Relaxed structures: P21/m MoTe2(001) on Cmcm NbB(001)

4 cells of MoTe2(001) on 6 of NbB(001), with [120] along [510]; the film is strained by +0.0% and −2.7% in the plane and +2.3% along its normal. The learned potential PET-MAD placed the film on the substrate, for up to three pairs of terminations. DFT then relaxed up to 6 Å on each side of the interface, with the rest of the substrate held and the rest of the film rigid, and the same atoms of each slab alone.

The interface (48 B, 16 Mo, 48 Nb and 32 Te atoms), relaxed in r2SCAN+rVV10:
144
Lattice="8.2306 4.3624 0 -3.2922 8.7249 0 0 0 38.4" pbc="T T F"
Nb 0 1.194 6.936
Nb -1.646 5.556 6.936
Nb 1.647 5.556 6.936
Nb 4.939 5.556 6.936
Nb 0.001 9.918 6.936
Nb 3.293 9.918 6.936
B 0.001 3.954 7.018
B 3.293 3.954 7.018
B 6.585 3.954 7.018
B -1.645 8.316 7.018
B 1.647 8.316 7.018
B 4.939 8.316 7.018
Nb 1.647 3.082 8.442
Nb 4.939 3.082 8.442
Nb 0 7.444 8.442
Nb 3.293 7.444 8.442
Nb 6.585 7.444 8.442
Nb 4.939 11.807 8.442
B -0.001 4.902 8.514
B 3.292 4.902 8.514
B 6.584 4.902 8.514
B -1.647 9.265 8.514
B 1.645 9.265 8.514
B 4.938 9.265 8.514
Nb 0 1.273 10.064
B -0.001 3.857 10.082
B 3.292 3.857 10.082
B 6.584 3.857 10.082
Nb -1.646 5.636 10.064
Nb 1.646 5.636 10.064
Nb 4.938 5.636 10.064
B -1.647 8.219 10.082
B 1.645 8.219 10.082
B 4.938 8.219 10.082
Nb 0 9.998 10.064
Nb 3.292 9.998 10.064
Nb 1.646 3.094 11.656
Nb 4.938 3.094 11.656
B 0 4.875 11.656
B 3.292 4.875 11.656
B 6.584 4.875 11.656
Nb 0 7.457 11.656
Nb 3.292 7.457 11.656
Nb 6.585 7.457 11.656
B -1.646 9.238 11.656
B 1.646 9.238 11.656
B 4.938 9.238 11.656
Nb 4.938 11.819 11.656
Nb -0.007 1.265 13.244
B -0.003 3.853 13.233
B 3.287 3.853 13.236
B 6.579 3.853 13.233
Nb -1.654 5.626 13.246
Nb 1.639 5.627 13.244
Nb 4.934 5.624 13.239
B -1.656 8.221 13.226
B 1.647 8.224 13.223
B 4.932 8.221 13.23
Nb -0.005 9.994 13.242
Nb 3.286 9.993 13.245
Nb 1.646 3.103 14.84
Nb 4.938 3.104 14.84
B -0.008 4.869 14.806
B 3.285 4.87 14.805
B 6.587 4.871 14.8
Nb 0.004 7.47 14.81
Nb 3.296 7.464 14.82
Nb 6.584 7.467 14.828
B -1.643 9.238 14.797
B 1.65 9.239 14.797
B 4.929 9.235 14.806
Nb 4.935 11.829 14.83
B 1.669 8.189 16.339
Nb 0.002 1.292 16.429
B -0.016 3.797 16.399
B 3.279 3.802 16.413
B 6.582 3.826 16.377
Nb -1.67 5.634 16.444
Nb 1.639 5.634 16.441
Nb 4.92 5.641 16.391
B -1.661 8.193 16.357
B 4.919 8.154 16.386
Nb 0.005 10.021 16.437
Nb 3.296 10.019 16.461
B -0.027 4.824 17.83
B 3.28 4.85 17.842
B 6.584 4.868 17.8
B -1.641 9.22 17.799
B 1.638 9.166 17.808
B 4.9 9.167 17.834
Nb 0.005 7.511 17.851
Nb 6.542 7.496 18.014
Nb 1.628 3.214 18.129
Nb 4.95 3.233 18.064
Nb 3.268 7.524 18.055
Nb 4.933 11.959 18.069
Te 4.79 5.742 20.087
Te -1.02 7.568 20.34
Te 3.527 2.22 20.359
Te 6.123 8.83 20.452
Te 2.504 8.248 20.842
Te 3.736 11.548 20.755
Te 0.073 1.808 20.892
Te 1.309 4.956 20.92
Mo 4.823 3.896 22.169
Mo 6.018 6.943 22.316
Mo 0.181 8.954 22.261
Mo -0.93 5.854 22.37
Mo 3.327 6.13 22.433
Mo -2.501 8.289 22.422
Mo 4.502 9.405 22.435
Mo 2.129 2.847 22.532
Te 2.171 10.313 23.692
Te -0.179 3.676 23.923
Te 6.798 4.798 23.863
Te 1.061 6.962 23.926
Te 3.373 4.286 24.418
Te 4.481 7.569 24.422
Te -1.258 9.647 24.417
Te 5.68 10.811 24.419
Te -0.602 1.987 27.495
Te 0.633 5.259 27.495
Te 1.867 8.53 27.495
Te 3.102 11.802 27.495
Te 2.909 2.523 28.067
Te 4.143 5.795 28.067
Te -1.618 7.976 28.067
Te 5.378 9.067 28.067
Mo -0.586 3.846 29.46
Mo 6.41 4.937 29.46
Mo 0.649 7.118 29.46
Mo 1.883 10.39 29.46
Mo 0.887 1.418 29.668
Mo 2.122 4.69 29.668
Mo 3.356 7.961 29.668
Mo 4.591 11.233 29.668
Te 4.387 3.833 31.087
Te -1.374 6.014 31.087
Te 5.622 7.105 31.087
Te -0.14 9.286 31.087
Te 0.906 3.282 31.632
Te 7.901 4.372 31.632
Te 2.14 6.554 31.632
Te 3.375 9.825 31.632

The strained slab of P21/m MoTe2(001) alone (16 Mo and 32 Te atoms), relaxed in r2SCAN+rVV10:
48
Lattice="8.2306 4.3624 0 -3.2922 8.7249 0 0 0 25.6" pbc="T T F"
Te -1.276 4.139 7.181
Te 5.719 5.229 7.182
Te -0.042 7.41 7.181
Te 1.193 10.682 7.182
Te 0.94 1.431 7.756
Te 2.175 4.702 7.758
Te 3.409 7.974 7.756
Te 4.644 11.246 7.758
Mo 5.674 3.377 9.14
Mo -0.087 5.558 9.139
Mo 6.909 6.649 9.14
Mo 1.147 8.829 9.14
Mo 2.978 2.53 9.35
Mo 4.213 5.803 9.35
Mo -1.548 7.986 9.349
Mo 5.447 9.073 9.349
Te 0.712 3.388 10.715
Te 7.708 4.479 10.715
Te 1.946 6.66 10.715
Te 3.18 9.931 10.715
Te 4.157 3.953 11.306
Te -1.606 6.135 11.305
Te 5.392 7.225 11.307
Te -0.369 9.406 11.307
Te -0.353 1.93 14.269
Te 0.882 5.202 14.269
Te 2.116 8.474 14.269
Te 3.351 11.745 14.269
Te 3.158 2.466 14.841
Te 4.392 5.738 14.841
Te -1.369 7.919 14.841
Te 5.627 9.01 14.841
Mo -0.337 3.79 16.235
Mo 6.659 4.88 16.235
Mo 0.898 7.061 16.235
Mo 2.132 10.333 16.235
Mo 1.136 1.361 16.442
Mo 2.371 4.633 16.442
Mo 3.605 7.905 16.442
Mo 4.84 11.177 16.442
Te 4.636 3.776 17.861
Te -1.125 5.957 17.861
Te 5.871 7.048 17.861
Te 0.109 9.229 17.861
Te 1.155 3.225 18.406
Te 2.389 6.497 18.406
Te 3.624 9.769 18.406
Te 4.858 13.04 18.406

The interface (48 B, 16 Mo, 48 Nb and 32 Te atoms), relaxed in r2SCAN+rVV10:
144
Lattice="8.2306 4.3624 0 -3.2922 8.7249 0 0 0 38.4" pbc="T T F"
Nb 0 1.194 6.936
Nb -1.646 5.556 6.936
Nb 1.647 5.556 6.936
Nb 4.939 5.556 6.936
Nb 0.001 9.918 6.936
Nb 3.293 9.918 6.936
B 0.001 3.954 7.018
B 3.293 3.954 7.018
B 6.585 3.954 7.018
B -1.645 8.316 7.018
B 1.647 8.316 7.018
B 4.939 8.316 7.018
Nb 1.647 3.082 8.442
Nb 4.939 3.082 8.442
Nb 0 7.444 8.442
Nb 3.293 7.444 8.442
Nb 6.585 7.444 8.442
Nb 4.939 11.807 8.442
B -0.001 4.902 8.514
B 3.292 4.902 8.514
B 6.584 4.902 8.514
B -1.647 9.265 8.514
B 1.645 9.265 8.514
B 4.938 9.265 8.514
Nb 0 1.273 10.064
B -0.001 3.857 10.082
B 3.292 3.857 10.082
B 6.584 3.857 10.082
Nb -1.646 5.636 10.064
Nb 1.646 5.636 10.064
Nb 4.938 5.636 10.064
B -1.647 8.219 10.082
B 1.645 8.219 10.082
B 4.938 8.219 10.082
Nb 0 9.998 10.064
Nb 3.292 9.998 10.064
Nb 1.646 3.094 11.656
Nb 4.938 3.094 11.656
B 0 4.875 11.656
B 3.292 4.875 11.656
B 6.584 4.875 11.656
Nb 0 7.457 11.656
Nb 3.292 7.457 11.656
Nb 6.585 7.457 11.656
B -1.646 9.238 11.656
B 1.646 9.238 11.656
B 4.938 9.238 11.656
Nb 4.938 11.819 11.656
Nb -0.006 1.267 13.245
B -0.006 3.852 13.233
B 3.282 3.858 13.226
B 6.585 3.861 13.222
Nb -1.65 5.623 13.239
Nb 1.64 5.627 13.244
Nb 4.933 5.631 13.242
B -1.653 8.22 13.229
B 1.643 8.215 13.232
B 4.933 8.215 13.236
Nb -0.008 9.988 13.246
Nb 3.285 9.989 13.245
Nb 1.643 3.104 14.831
Nb 4.942 3.108 14.81
B 0.003 4.871 14.799
B 3.296 4.875 14.798
B 6.589 4.877 14.797
Nb -0.001 7.468 14.827
Nb 3.293 7.466 14.84
Nb 6.583 7.467 14.841
B -1.655 9.235 14.806
B 1.638 9.231 14.806
B 4.932 9.233 14.805
Nb 4.942 11.827 14.82
B 6.608 3.829 16.337
B -0.003 3.829 16.377
B 3.278 3.831 16.359
Nb -1.664 5.639 16.39
Nb 1.648 5.656 16.423
Nb 4.945 5.658 16.437
B -1.664 8.152 16.386
B 1.627 8.16 16.396
B 4.926 8.164 16.416
Nb -0.025 9.995 16.443
Nb 3.285 9.995 16.438
Nb 0.007 1.295 16.461
B 6.576 4.807 17.805
B -0.001 4.876 17.797
B 3.296 4.864 17.798
B -1.686 9.164 17.835
B 1.614 9.19 17.826
B 4.923 9.216 17.843
Nb 4.948 3.146 17.851
Nb -0.038 7.491 18.018
Nb 4.909 11.887 18.049
Nb 1.641 3.241 18.071
Nb 3.268 7.575 18.123
Nb 6.602 7.601 18.078
Te -1.855 5.74 20.07
Te 3.855 3.215 20.311
Te 5.117 6.592 20.338
Te -0.515 8.845 20.433
Te 0.386 2.82 20.737
Te 4.102 12.609 20.826
Te 1.663 6.181 20.853
Te 2.905 9.329 20.901
Mo 5.065 4.6 22.233
Mo 6.418 8.256 22.156
Mo -0.625 6.938 22.288
Mo 0.667 10.236 22.349
Mo 1.163 0.688 22.421
Mo 2.379 3.931 22.397
Mo 4.918 10.483 22.42
Mo 3.724 7.233 22.511
Te 7.059 5.95 23.677
Te 0.163 4.806 23.846
Te 1.409 8.05 23.895
Te 2.655 11.334 23.909
Te 2.34 2.097 24.401
Te 3.626 5.295 24.385
Te -2.148 7.569 24.402
Te 4.969 8.648 24.405
Te -0.153 3.056 27.471
Te 6.843 4.147 27.471
Te 1.082 6.328 27.471
Te 2.316 9.6 27.471
Te 3.369 3.588 28.035
Te 4.603 6.86 28.035
Te -1.158 9.041 28.035
Te 5.838 10.132 28.035
Mo -0.13 4.915 29.436
Mo 6.866 6.006 29.436
Mo 1.104 8.187 29.436
Mo 2.339 11.459 29.436
Mo 1.344 2.489 29.637
Mo 2.578 5.761 29.637
Mo 3.813 9.032 29.637
Mo 5.047 12.304 29.637
Te 4.844 4.902 31.061
Te -0.917 7.083 31.061
Te 6.079 8.173 31.061
Te 0.317 10.354 31.061
Te 0.127 1.074 31.602
Te 1.361 4.346 31.602
Te 2.596 7.618 31.602
Te 3.83 10.89 31.602

The strained slab of P21/m MoTe2(001) alone (16 Mo and 32 Te atoms), relaxed in r2SCAN+rVV10:
48
Lattice="8.2306 4.3624 0 -3.2922 8.7249 0 0 0 25.6" pbc="T T F"
Te 4.015 3.376 7.179
Te -1.747 5.557 7.179
Te 5.252 6.646 7.183
Te -0.508 8.827 7.184
Te 0.485 2.843 7.76
Te 1.72 6.114 7.761
Te 2.954 9.387 7.76
Te 4.189 12.659 7.761
Mo 5.215 4.788 9.133
Mo -0.547 6.968 9.134
Mo 6.452 8.067 9.133
Mo 0.691 10.248 9.134
Mo 2.521 3.941 9.361
Mo 3.757 7.215 9.361
Mo -2.003 9.397 9.361
Mo 4.991 10.487 9.36
Te 0.247 4.804 10.716
Te 7.242 5.895 10.711
Te 1.481 8.076 10.712
Te 2.717 11.348 10.716
Te 2.491 2.084 11.314
Te 3.724 5.357 11.312
Te -2.037 7.539 11.313
Te 4.959 8.629 11.313
Te 0.054 3.02 14.276
Te 7.05 4.11 14.276
Te 1.289 6.292 14.276
Te 2.523 9.563 14.276
Te 3.576 3.552 14.841
Te 4.81 6.824 14.841
Te -0.951 9.005 14.841
Te 6.045 10.096 14.841
Mo 0.077 4.879 16.241
Mo 7.073 5.97 16.241
Mo 1.311 8.151 16.241
Mo 2.546 11.422 16.241
Mo 1.55 2.452 16.442
Mo 2.785 5.724 16.442
Mo -2.976 7.905 16.442
Mo 4.02 8.996 16.442
Te 5.051 4.865 17.866
Te -0.711 7.046 17.866
Te 6.285 8.137 17.866
Te 0.524 10.318 17.866
Te 0.334 1.038 18.407
Te 1.568 4.309 18.407
Te 2.803 7.581 18.407
Te 4.037 10.853 18.407
